Relaxed crystal structures

InN (P63mc), no spin, relaxed in r2SCAN+rVV10:
{"group": "P6_3mc", "cell": {"a": 3.538, "c": 5.705}, "sites": [["In", "2b", "1/3", "2/3", 0], ["N", "2b", "1/3", "2/3", 0.3794]]}
